Relaxed surfaces of AuBi2 (C2/c)

Miller indices refer to the conventional cell with roughly a = 7.4 Å, b = 7.3 Å, c = 7.5 Å, beta = 116.0°. A slab's termination, or an adsorbate's site, needn't be the most stable one. Unless it was free, the lattice is the bulk crystal's, which may come from another functional.

A (100) slab (6 Au and 12 Bi atoms), relaxed in RPBE with the first 6 atoms held:
18
Lattice="7.4904 0 0 0 7.5815 0 0 0 21.9077" pbc="T T F"
Bi 4.516 0.054 10.742
Bi 2.974 3.845 10.742
Au 1.873 1.175 10.954
Au 5.618 4.966 10.954
Bi 6.72 2.297 11.166
Bi 0.771 6.088 11.166
Bi 4.477 0.044 7.554
Bi 3.014 3.834 7.554
Au 5.704 2.646 7.752
Au 1.787 6.436 7.752
Bi 0.902 1.561 8.148
Bi 6.589 5.352 8.148
Bi 2.843 0.789 13.759
Bi 4.647 4.58 13.759
Au 1.958 3.496 14.156
Au 5.532 7.287 14.156
Bi 6.759 2.307 14.354
Bi 0.731 6.098 14.354

A (100) slab with CO2H added as an adsorbate (6 Au, 12 Bi, 1 C, 1 H and 2 O atoms), relaxed in RPBE with the first 10 atoms held:
22
Lattice="7.4904 0 0 0 7.5815 0 0 0 21.9077" pbc="T T F"
Bi 4.477 0.044 6.304
Bi 3.014 3.834 6.304
Au 5.704 2.646 6.502
Au 1.787 6.436 6.502
Bi 0.902 1.561 6.898
Bi 6.589 5.352 6.898
Bi 4.516 0.054 9.492
Bi 2.974 3.845 9.492
Au 1.873 1.175 9.704
Au 5.618 4.966 9.704
Bi 0.759 6.085 10.194
Bi 6.649 2.325 10.35
Bi 2.569 0.686 12.571
Au 5.229 7.094 12.935
Au 1.504 3.319 13.118
Bi 4.173 4.418 13.304
Bi 0.436 6.012 13.31
Bi 6.365 2.113 13.458
C 4.22 4.504 15.703
O 3.338 5.433 16.187
O 4.925 3.822 16.417
H 3.413 5.41 17.169

A (100) slab with CO2H added as an adsorbate (6 Au, 12 Bi, 1 C, 1 H and 2 O atoms), relaxed in RPBE with the first 10 atoms held:
22
Lattice="7.4904 0 0 0 7.5815 0 0 0 21.9077" pbc="T T F"
Bi 4.477 0.044 6.304
Bi 3.014 3.834 6.304
Au 5.704 2.646 6.502
Au 1.787 6.436 6.502
Bi 0.902 1.561 6.898
Bi 6.589 5.352 6.898
Bi 4.516 0.054 9.492
Bi 2.974 3.845 9.492
Au 1.873 1.175 9.704
Au 5.618 4.966 9.704
Bi 0.769 6.087 10.153
Bi 6.657 2.33 10.322
Bi 2.633 0.643 12.528
Au 5.321 7.044 12.793
Au 1.565 3.289 12.992
Bi 4.259 4.374 13.21
Bi 0.505 5.963 13.285
Bi 6.428 2.066 13.423
O 4.465 4.351 15.502
O 2.865 5.97 15.585
C 3.672 5.195 16.112
H 3.792 5.162 17.218

A (100) slab (6 Au and 12 Bi atoms), relaxed in RPBE with the first 10 atoms held:
18
Lattice="7.4904 0 0 0 7.5815 0 0 0 21.9077" pbc="T T F"
Bi 4.477 0.044 6.304
Bi 3.014 3.834 6.304
Au 5.704 2.646 6.502
Au 1.787 6.436 6.502
Bi 0.902 1.561 6.898
Bi 6.589 5.352 6.898
Bi 4.516 0.054 9.492
Bi 2.974 3.845 9.492
Au 1.873 1.175 9.704
Au 5.618 4.966 9.704
Bi 6.717 2.308 10.329
Bi 0.774 6.099 10.326
Bi 2.819 0.954 12.548
Bi 4.669 4.745 12.547
Au 1.951 3.683 13.004
Au 5.535 7.474 13.005
Bi 6.751 2.5 13.467
Bi 0.736 6.292 13.465
